Relaxed point defects in AgCaPO4 (Cmcm)

Each is one defect in a periodic cell, named by the atoms that it adds and removes. Nearby atoms may have rearranged, and its site needn't be the most stable one. Unless it was free, the lattice is the bulk crystal's, which may come from another functional.

P in place of one O atom (Ag12Ca12O47P13, charge +1), loosely relaxed in r2SCAN:
84
Lattice="8.4371 -4.5736 0 0 9.1472 6.9919 0 -9.1472 6.9919" pbc="T T T"
O 5.698 -2.143 0.78
Ag 2.896 -1.71 1.578
O 6.875 -4.234 1.667
O 1.63 0.368 1.735
P 5.762 -3.203 1.864
O 4.417 -3.914 2.004
O 2.697 2.275 3.043
O 6.152 -2.407 3.249
O 0.052 -2.833 3.321
Ca 0.078 -0.562 3.315
P 7.979 -2.357 3.443
Ca 2.697 -4.53 3.513
Ca 5.636 0.145 3.496
O 2.897 -2.219 3.834
O 5.582 -6.883 3.878
P 5.611 -6.01 5.133
O 6.879 -5.11 5.131
P 2.841 -1.413 5.133
P 8.415 -10.587 5.171
O 7.151 -9.683 5.237
Ag 2.813 -7.456 5.232
O 4.358 -5.074 5.18
O 1.561 -0.525 5.165
O 4.08 -0.476 5.205
Ag 2.694 1.697 5.25
P 5.611 3.217 5.219
O 1.184 4.094 5.192
O 1.233 -5.098 5.267
P 8.264 -1.223 5.267
O 7.1 -0.213 5.349
O 4.37 4.162 5.259
Ag 5.525 -2.976 5.546
Ag 0.019 6.398 5.495
Ag 8.415 -7.532 5.622
O 2.83 -2.381 6.323
O 8.403 -11.55 6.363
O 5.603 -6.92 6.366
O 8.258 -2.207 6.433
O 5.616 2.298 6.447
O 2.796 6.761 6.39
Ca 8.413 -4.473 6.872
Ca 0.055 -9.147 6.981
Ca 5.613 -9.11 6.996
Ca 2.84 -4.588 6.981
Ca 5.488 0.064 7.019
Ca 2.837 4.536 6.987
O 2.746 -6.834 7.543
O 2.81 2.289 7.463
O 5.519 -2.155 7.637
O 0.001 -2.031 7.653
O 0.015 7.039 7.923
Ag 0.172 -6.096 8.378
Ag 5.628 -6.227 8.621
Ag 2.773 -1.674 8.607
O 1.246 4.94 8.609
O 7.15 -8.492 8.711
O 6.846 -4.048 8.684
O 1.256 -3.947 8.688
Ag 8.368 -1.758 8.689
O 7.146 0.421 8.656
O 1.5 0.523 8.705
P 2.762 1.43 8.74
Ag 5.552 2.834 8.663
O 4.115 -8.571 8.773
P 2.791 -7.75 8.778
P 8.427 -7.613 8.816
O 4.341 -4.087 8.757
P 5.584 -3.143 8.815
O 4.004 0.49 8.786
P 8.434 1.252 8.867
O 2.762 2.356 9.955
O 0.004 -2.281 10.134
O 5.616 -2.341 10.107
Ca 8.403 -4.564 10.449
Ca 2.785 -4.548 10.47
Ca 5.621 -0.04 10.474
O 5.564 -6.78 10.945
O 2.827 -2.273 10.901
O 0.003 2.294 10.896
O 6.888 -5.038 12.237
P 2.813 -1.433 12.169
O 1.551 -0.518 12.212
O 4.066 -0.509 12.249
Ag 5.633 -2.849 12.41

P in place of one O atom (Ag12Ca12O47P13, charge +3), loosely relaxed in r2SCAN:
84
Lattice="8.4371 -4.5736 0 0 9.1472 6.9919 0 -9.1472 6.9919" pbc="T T T"
O 5.616 -2.119 0.789
Ag 2.898 -1.679 1.51
O 6.886 -4.189 1.635
O 1.585 0.425 1.695
P 5.728 -3.223 1.794
O 4.421 -3.926 2.067
O 2.568 2.353 2.983
O 6.253 -2.33 3.225
Ca 0.101 -0.737 3.249
O 0.103 -3.032 3.394
Ca 2.589 -4.488 3.542
P 7.869 -2.464 3.541
Ca 5.599 0.307 3.569
O 5.62 -6.831 3.824
O 2.874 -2.159 3.773
Ag 2.815 -7.432 5.133
P 5.641 -5.959 5.078
O 6.914 -5.056 5.064
O 4.382 -5.034 5.15
P 2.803 -1.379 5.089
O 1.521 -0.498 5.12
O 4.049 -0.454 5.203
Ag 2.723 1.726 5.175
P 5.626 3.277 5.184
O 1.18 4.098 5.169
P 8.401 -10.618 5.277
O 7.138 -9.707 5.282
P 8.264 -1.174 5.282
O 4.406 4.234 5.339
O 1.227 -5.14 5.366
O 7.096 -0.2 5.38
Ag 5.457 -2.942 5.494
Ag 8.397 -7.578 5.719
Ag 0.058 6.394 5.658
O 5.675 -6.872 6.321
O 2.767 -2.371 6.268
O 8.263 -2.278 6.331
O 5.667 2.265 6.338
O 2.714 6.745 6.34
O 8.34 -11.521 6.526
Ca 8.423 -4.563 6.871
Ca 5.609 -9.075 7.014
Ca 2.897 -4.58 6.978
Ca 5.439 0.073 7.042
Ca 2.845 4.526 7.012
O 2.851 2.254 7.391
O 2.778 -6.826 7.495
O 5.507 -2.156 7.566
O 8.388 -6.691 7.805
O 8.431 2.482 8.094
Ag 5.68 -6.191 8.536
O 1.199 4.858 8.545
Ag 0.341 -6.165 8.567
O 6.909 -3.978 8.644
Ag 2.78 -1.671 8.557
Ag 5.509 2.823 8.58
P 2.77 -7.716 8.743
O 4.4 -4.083 8.749
Ag 8.373 -1.838 8.746
O 7.121 0.368 8.651
O 1.48 0.562 8.671
P 2.758 1.452 8.706
O 7.234 -8.739 8.795
O 4.087 -8.529 8.828
O 1.298 -4.035 8.77
P 5.617 -3.107 8.769
O 3.982 0.496 8.82
P 0 -3.167 8.936
P 8.414 1.166 8.908
O 2.73 2.432 9.877
O 5.658 -2.278 10.04
O 8.387 -7.029 10.273
Ca 8.428 -4.653 10.42
Ca 2.908 -4.481 10.514
Ca 5.619 -0.006 10.508
O 5.483 -6.611 10.841
O 2.857 -2.201 10.846
O 0.014 2.211 11.032
P 2.81 -1.407 12.145
O 6.917 -5.014 12.208
O 1.559 -0.48 12.179
Ag 5.664 -2.803 12.326
O 4.071 -0.508 12.3
Ca 0.062 -0.019 13.925

P in place of one O atom (Ag12Ca12O47P13, charge -1), loosely relaxed in r2SCAN:
84
Lattice="8.4371 -4.5736 0 0 9.1472 6.9919 0 -9.1472 6.9919" pbc="T T T"
P 5.605 -3.186 1.587
O 4.357 -4.115 1.736
O 6.849 -4.108 1.722
Ag 2.885 -1.698 1.686
O 1.646 0.468 1.718
O 5.536 -2.1 2.658
Ca 0.042 -0.502 3.3
O 8.384 -7.347 3.398
Ca 2.844 -4.544 3.526
Ca 5.701 0.023 3.529
O 5.459 -6.887 3.926
O 2.894 -2.322 3.915
P 0.018 2.11 4.155
Ag 2.419 1.628 4.938
Ag 2.844 -7.493 4.956
Ag 6.036 -2.949 4.968
O 7.198 -9.677 5.223
P 5.621 -6.07 5.218
O 6.958 -5.299 5.195
O 1.288 -5.114 5.239
P 2.837 -1.501 5.205
O 1.516 -0.693 5.239
O 4.03 -0.498 5.232
P 5.596 3.141 5.232
O 4.33 4.048 5.236
O 4.456 -5.034 5.287
P 0.019 -5.997 5.381
O 7.158 -0.133 5.466
O 1.216 4.488 5.452
P 8.423 -1.03 5.619
Ag 0.034 -2.938 5.698
Ag 8.392 1.968 5.651
O 5.602 -7.027 6.412
O 2.87 -2.456 6.403
O 5.642 2.257 6.481
O 2.783 6.802 6.462
O 0 -6.677 6.745
Ca 8.431 -4.296 6.828
O 0.021 2.793 6.95
Ca 5.65 -9.287 7.014
Ca 0.014 -8.976 6.977
Ca 2.867 -4.69 7.027
Ca 5.49 -0.025 7.033
Ca 2.849 4.497 7.044
O 5.606 -11.641 7.214
O 2.833 -7.035 7.206
O 5.586 -2.364 7.304
O 2.873 2.139 7.296
O 0.006 -1.96 7.73
O 0.005 7.184 8.055
P 2.884 -7.746 8.561
P 5.622 -3.148 8.611
Ag 2.79 -1.714 8.641
P 2.774 1.402 8.627
O 4.144 -8.655 8.688
O 7.186 -8.53 8.671
Ag 5.604 -6.271 8.673
O 6.869 -4.083 8.657
O 1.271 -3.953 8.654
O 1.509 0.502 8.677
O 7.151 0.497 8.66
Ag 5.606 2.864 8.695
O 1.258 5.066 8.708
O 4.359 -4.044 8.767
P 0.007 -3.051 8.816
O 4.01 0.468 8.816
P 8.422 1.34 8.938
Ag 0.02 -6.176 8.953
Ag 8.418 -1.669 9.193
O 2.957 -6.662 9.638
O 5.705 -2.154 9.787
O 2.711 2.426 9.774
O 0.02 -2.376 10.181
Ca 8.406 -4.682 10.404
Ca 2.685 -4.558 10.525
Ca 5.651 0.031 10.507
O 5.593 -6.882 10.976
O 2.891 -2.299 10.955
O 0.017 2.048 11.294
Ag 5.566 -2.924 11.942
O 6.86 -5.074 12.227
P 2.82 -1.442 12.22
O 1.542 -0.539 12.208
O 4.064 -0.501 12.255

P in place of one O atom (Ag12Ca12O47P13, charge +2, atomic moments summing to 0.7 μB), loosely relaxed in r2SCAN:
84
Lattice="8.4371 -4.5736 0 0 9.1472 6.9919 0 -9.1472 6.9919" pbc="T T T"
O 5.709 -2.1 0.804
Ag 2.896 -1.698 1.555
O 6.891 -4.209 1.658
O 1.599 0.391 1.723
P 5.767 -3.196 1.837
O 4.433 -3.888 2.043
O 2.639 2.308 3.02
O 6.242 -2.371 3.244
O 0.073 -2.913 3.343
Ca 0.09 -0.642 3.274
Ca 2.652 -4.517 3.527
P 7.939 -2.367 3.458
Ca 5.574 0.195 3.521
O 2.897 -2.195 3.818
O 5.6 -6.873 3.873
P 5.626 -5.98 5.113
O 6.894 -5.073 5.085
P 2.819 -1.399 5.124
O 1.532 -0.521 5.148
P 8.408 -10.606 5.198
Ag 2.814 -7.446 5.191
O 4.367 -5.052 5.159
O 4.056 -0.458 5.212
Ag 2.703 1.709 5.224
P 5.619 3.238 5.218
O 1.167 4.102 5.171
O 7.146 -9.696 5.258
O 1.231 -5.126 5.314
P 8.259 -1.201 5.27
O 7.086 -0.22 5.346
O 4.388 4.193 5.286
Ag 5.486 -2.96 5.546
Ag 8.403 -7.556 5.65
Ag 0.033 6.409 5.55
O 2.804 -2.372 6.312
O 8.369 -11.566 6.4
O 5.642 -6.869 6.366
O 8.257 -2.261 6.354
O 5.635 2.304 6.434
O 2.8 6.759 6.374
Ca 8.408 -4.536 6.885
Ca 5.602 -9.068 6.99
Ca 2.865 -4.583 6.979
Ca 5.46 0.077 7.029
Ca 2.855 4.536 6.997
O 2.817 2.279 7.435
O 2.723 -6.824 7.522
O 5.533 -2.143 7.627
O 8.43 -6.677 7.708
O 0.014 7.042 7.979
Ag 0.212 -6.105 8.391
Ag 5.64 -6.22 8.618
Ag 2.769 -1.675 8.596
O 7.143 0.396 8.642
O 1.239 4.907 8.579
O 4.36 -4.08 8.741
O 1.252 -4.028 8.746
O 6.868 -4.033 8.669
Ag 8.368 -1.793 8.68
O 1.488 0.542 8.693
P 2.758 1.44 8.726
Ag 5.532 2.834 8.658
O 7.171 -8.604 8.767
O 4.09 -8.545 8.776
P 2.765 -7.73 8.762
P 5.601 -3.134 8.802
O 3.992 0.491 8.795
P 8.425 -7.681 8.876
P 8.434 1.213 8.875
O 2.758 2.388 9.924
O 5.628 -2.338 10.096
O 8.425 -6.914 10.186
Ca 8.412 -4.589 10.441
Ca 2.853 -4.52 10.488
Ca 5.628 -0.039 10.476
O 5.537 -6.735 10.927
O 2.844 -2.247 10.881
O 0.008 2.271 10.927
O 6.903 -5.032 12.229
P 2.824 -1.422 12.159
O 1.559 -0.513 12.208
O 4.072 -0.496 12.26
Ag 5.652 -2.827 12.403
Ca 0.062 -0.027 13.946

P in place of one Ca atom (Ag12Ca11O48P13, charge +1), loosely relaxed in r2SCAN:
84
Lattice="8.4371 -4.5736 0 0 9.1472 6.9919 0 -9.1472 6.9919" pbc="T T T"
O 4.278 -4.01 1.71
P 5.547 -3.101 1.833
O 6.762 -4.029 1.915
Ag 2.828 -1.591 1.916
O 1.755 0.529 2.05
O 8.43 -6.625 2.58
O 5.423 -2.241 3.095
O 3.117 2.345 3.173
Ca 2.778 -4.617 3.433
Ca 8.428 -4.446 3.447
Ca 5.67 -0.03 3.454
O 0.022 2.433 3.772
O 5.689 -6.975 4.083
O 2.666 -2.405 4.101
O 5.935 2.213 4.192
Ag 8.426 -7.429 4.839
P 8.403 -10.527 5.03
O 7.133 -9.618 5.149
O 4.036 -0.491 5.127
P 0.029 3.127 5.126
O 4.334 -5.097 5.161
O 6.853 -5.063 5.244
O 1.218 -5.034 5.167
P 5.606 -5.993 5.266
Ag 5.614 -2.891 5.336
P 2.783 -1.417 5.269
O 1.527 -0.5 5.283
O 7.216 -0.517 5.275
O 1.298 4.046 5.252
O 4.703 4.167 5.261
Ag 2.769 1.67 5.353
P 5.761 3.069 5.424
Ag 2.705 -7.378 5.465
O 8.401 -11.606 6.11
O 0.031 2.082 6.252
O 5.544 -6.81 6.554
O 2.918 -2.217 6.566
O 5.587 2.268 6.685
O 2.851 6.827 6.658
P 0.029 8.358 6.741
Ca 2.782 -4.504 6.933
Ca 5.53 -0.046 6.929
Ca 2.9 4.538 6.948
Ca 5.672 -9.07 6.964
Ca 8.398 -4.722 7.024
O 0.019 -2.497 7.149
O 8.423 2.169 7.056
O 5.645 -11.302 7.61
O 5.718 -2.204 7.626
O 2.776 2.355 7.591
O 2.721 -6.701 7.701
Ag 0.023 -6.485 8.346
Ag 8.409 -1.697 8.398
P 0.025 -3.151 8.524
P 8.416 1.43 8.533
O 7.148 0.58 8.58
O 1.228 5.126 8.557
O 7.223 -8.639 8.717
O 4.225 -8.506 8.7
O 4.343 -4.057 8.696
O 1.298 -4.017 8.737
O 4.038 0.459 8.707
Ag 5.651 -6.255 8.842
O 6.847 -4.087 8.843
P 5.6 -3.153 8.823
Ag 2.769 -1.697 8.835
O 1.533 0.498 8.764
P 2.801 1.403 8.796
P 2.932 -7.654 8.893
Ag 5.622 2.977 8.924
O 0.005 -1.998 9.569
O 5.498 -2.335 10.12
O 2.852 2.215 10.09
Ca 2.856 -4.593 10.441
Ca 5.555 -0.027 10.435
Ca 0.009 0.187 10.49
O 8.409 -2.082 10.657
O 2.606 -2.366 11.15
Ag 0.024 -3.148 11.52
O 3.767 -0.402 12.256
Ag 5.77 -2.823 12.416
P 2.717 -1.508 12.393
O 1.217 -0.777 12.513
O 7.239 -5.302 12.578

Ag in place of one Ca atom (Ag25Ca23O96P24, charge -1), loosely relaxed in r2SCAN:
168
Lattice="11.2495 0 6.9919 11.2495 0 -6.9919 -2.8124 13.7208 0" pbc="T T T"
O 8.442 11.361 -6.512
Ag 11.142 12.054 -5.332
P 8.386 1.441 -5.189
Ag 11.247 2.789 -5.243
O 9.994 5.067 -5.226
O 12.507 5.066 -5.226
P 11.251 5.986 -5.229
Ag 8.441 7.419 -5.249
O 7.18 9.586 -5.222
O 9.693 9.587 -5.219
P 8.437 10.517 -5.249
O 9.611 0.507 -5.107
O 12.883 0.503 -5.109
O 8.343 2.346 -3.953
O 14.149 2.347 -3.959
O 5.62 6.892 -3.999
O 11.253 6.887 -3.989
O 8.434 11.42 -4.012
Ca 8.436 13.695 -3.553
Ca 5.625 0 -3.496
Ca 8.43 4.582 -3.486
Ca 14.07 4.583 -3.486
Ca 5.619 9.162 -3.497
Ca 11.255 9.16 -3.495
O 5.594 2.261 -2.974
O 11.249 2.255 -2.987
O 16.901 2.261 -2.974
O 8.433 6.837 -2.98
O 14.066 6.842 -2.992
O 5.633 11.428 -3.02
O 11.239 11.429 -3.025
P 2.813 7.723 -1.75
Ag 2.824 10.846 -1.766
Ag 8.437 10.855 -1.755
Ag 14.05 10.851 -1.767
P 5.635 12.307 -1.768
P 11.239 12.306 -1.771
P 16.828 12.283 -1.8
O 1.314 13.195 -1.751
O 4.381 13.234 -1.754
O 6.891 13.228 -1.751
O 9.982 13.227 -1.752
O 12.492 13.234 -1.755
O 15.564 13.197 -1.754
Ag 2.706 1.663 -1.667
Ag 8.438 1.7 -1.722
Ag 14.059 1.701 -1.727
P 5.608 3.154 -1.735
P 11.249 3.154 -1.75
P 16.89 3.154 -1.735
O 4.354 4.082 -1.728
O 6.861 4.086 -1.74
O 9.995 4.083 -1.745
O 12.504 4.082 -1.744
O 15.637 4.086 -1.74
O 18.144 4.082 -1.731
Ag 5.618 6.273 -1.748
Ag 11.25 6.274 -1.749
Ag 16.888 6.273 -1.743
P 8.435 7.734 -1.741
P 14.065 7.731 -1.747
O 1.556 8.643 -1.748
O 4.068 8.65 -1.75
O 7.178 8.655 -1.741
O 9.691 8.657 -1.742
O 12.809 8.655 -1.744
O 15.321 8.651 -1.744
O 0.004 11.383 -0.562
O 16.872 11.392 -0.553
O 5.622 2.265 -0.49
O 11.249 2.268 -0.501
O 16.877 2.266 -0.49
O 2.819 6.829 -0.508
O 8.435 6.839 -0.498
O 14.062 6.831 -0.509
O 19.684 6.835 -0.523
O 5.627 11.404 -0.53
O 11.247 11.4 -0.534
Ag -0.001 0.001 -0.001
Ca 5.638 0 0.001
Ca 11.249 0 0
Ca 16.861 0 -0.002
Ca 2.792 4.566 0.009
Ca 8.432 4.57 -0.001
Ca 14.069 4.567 0.001
Ca 19.706 4.574 0.006
Ca -0.019 9.147 -0.006
Ca 5.618 9.154 -0.002
Ca 11.254 9.151 0
Ca 16.895 9.155 -0.009
O 8.44 2.32 0.533
O 14.06 2.317 0.529
O 0.003 6.885 0.523
O 5.624 6.89 0.509
O 11.252 6.882 0.498
O 16.868 6.891 0.508
O 2.809 11.455 0.49
O 8.438 11.453 0.503
O 14.065 11.455 0.489
O 2.816 2.328 0.552
O 19.683 2.337 0.56
O 4.366 5.07 1.743
O 6.878 5.066 1.744
O 9.996 5.064 1.741
O 12.509 5.066 1.741
O 15.619 5.071 1.75
O 18.13 5.078 1.748
P 5.622 5.99 1.747
P 11.252 5.987 1.741
P 16.874 5.998 1.75
Ag 2.799 7.448 1.743
Ag 8.437 7.447 1.749
Ag 14.069 7.448 1.748
O 1.543 9.639 1.731
O 4.049 9.635 1.739
O 7.182 9.639 1.744
O 9.692 9.638 1.745
O 12.825 9.635 1.739
O 15.332 9.639 1.728
P 2.796 10.567 1.735
P 14.079 10.567 1.734
Ag 5.628 12.02 1.727
Ag 11.248 12.02 1.721
Ag 16.976 12.057 1.667
O 4.123 0.524 1.754
O 7.195 0.487 1.755
O 9.705 0.494 1.751
O 12.795 0.493 1.75
O 15.305 0.487 1.753
O 18.372 0.526 1.751
P 2.859 1.437 1.799
P 8.448 1.415 1.771
P 14.052 1.413 1.768
Ag 5.636 2.87 1.766
Ag 11.25 2.866 1.758
Ag 16.863 2.875 1.766
P 8.437 10.567 1.751
O 8.448 2.292 3.024
O 14.053 2.293 3.02
O 5.621 6.879 2.992
O 11.253 6.884 2.979
O 2.785 11.46 2.974
O 8.438 11.465 2.989
O 14.092 11.46 2.973
Ca 5.625 0 3.496
Ca 8.431 4.561 3.494
Ca 14.068 4.558 3.497
Ca 5.617 9.138 3.486
Ca 11.257 9.139 3.486
Ca 11.25 0.024 3.552
O 11.252 2.299 4.015
O 8.434 6.834 3.989
O 14.067 6.829 3.999
O 5.537 11.373 3.958
O 11.344 11.375 3.951
O 6.803 13.218 5.107
O 10.075 13.213 5.105
O 9.993 4.134 5.218
O 12.506 4.135 5.221
Ag 11.246 6.303 5.249
P 8.436 7.735 5.229
O 7.18 8.655 5.226
O 9.693 8.654 5.226
Ag 8.439 10.933 5.246
P 11.301 12.28 5.188
Ag 8.547 1.667 5.331
P 11.25 3.205 5.251
O 11.246 2.362 6.515

P in place of one Ag atom (Ag11Ca12O48P13, charge +2), loosely relaxed in r2SCAN:
84
Lattice="8.4371 -4.5736 0 0 9.1472 6.9919 0 -9.1472 6.9919" pbc="T T T"
O 6.897 -4.091 1.609
P 5.666 -3.143 1.635
O 1.522 0.475 1.609
O 4.385 -4.026 1.696
Ag 2.752 -1.717 1.654
O 5.755 -2.212 2.852
O 0.018 -2.187 2.994
Ca 8.436 -4.504 3.402
Ca 2.89 -4.525 3.473
Ca 5.469 -0.049 3.563
O 5.575 -6.907 3.965
O 2.922 -2.29 3.989
O 8.434 -2.68 4.73
Ag 2.822 -7.484 5.103
Ag 5.674 -2.894 5.097
Ag 2.803 1.659 5.115
P 5.65 -6.019 5.207
O 4.416 -5.061 5.206
O 6.915 -5.13 5.206
Ag 0.037 -2.76 5.163
O 1.562 -0.531 5.217
O 7.164 -0.518 5.162
P 5.627 3.081 5.189
O 1.243 4.062 5.189
O 7.18 -9.596 5.3
O 1.287 -5.025 5.308
P 2.816 -1.439 5.259
O 4.385 4.02 5.278
O 4.068 -0.514 5.357
Ag 8.411 1.638 5.362
P 0.014 -5.827 5.525
P 8.421 -1.37 5.522
O 2.835 6.735 6.334
O 5.68 2.148 6.396
O 5.616 -6.912 6.462
O 2.753 -2.377 6.478
Ca 0.014 0.387 6.802
Ca 5.377 -9.166 6.906
Ca 3.072 -4.586 6.972
O 8.4 -1.755 6.998
Ca 5.693 -0.078 7.037
Ca 2.757 4.503 7.01
O 0.007 -6.185 7.144
O 5.666 -11.408 7.367
O 2.791 -6.865 7.372
O 8.42 -6.855 7.447
O 5.57 -2.381 7.424
O 2.825 2.223 7.393
O 0.027 6.942 7.521
P 8.42 -10.263 8.63
O 7.304 -8.929 8.592
P 2.75 -7.727 8.643
O 1.105 -4.352 8.608
Ag 2.839 -1.699 8.638
O 4.027 -8.625 8.733
P 8.422 -7.703 8.656
Ag 5.636 -6.304 8.679
O 6.94 -4.138 8.657
P 5.701 -3.197 8.706
O 1.513 0.457 8.67
P 2.757 1.399 8.675
Ag 5.634 2.872 8.654
O 4.032 0.514 8.799
O 7.204 0.542 8.784
O 1.278 5.125 8.786
P 0.017 6.043 8.765
O 4.434 -4.102 8.859
Ag 0.051 2.966 9.311
O 2.66 -6.795 9.857
O 5.868 -2.25 9.913
O 2.603 2.363 9.878
O 8.409 -7.023 9.975
Ca 8.431 -4.637 10.43
Ca 5.613 0.014 10.46
Ca 2.896 -4.626 10.568
O 2.831 -2.334 10.825
O 5.551 -6.908 10.892
O 0.015 1.952 11.87
O 6.889 -5.156 12.139
Ag 5.587 -2.942 12.137
P 2.788 -1.489 12.109
O 1.512 -0.606 12.134
O 4.011 -0.516 12.124
Ca 8.422 -4.558 13.862
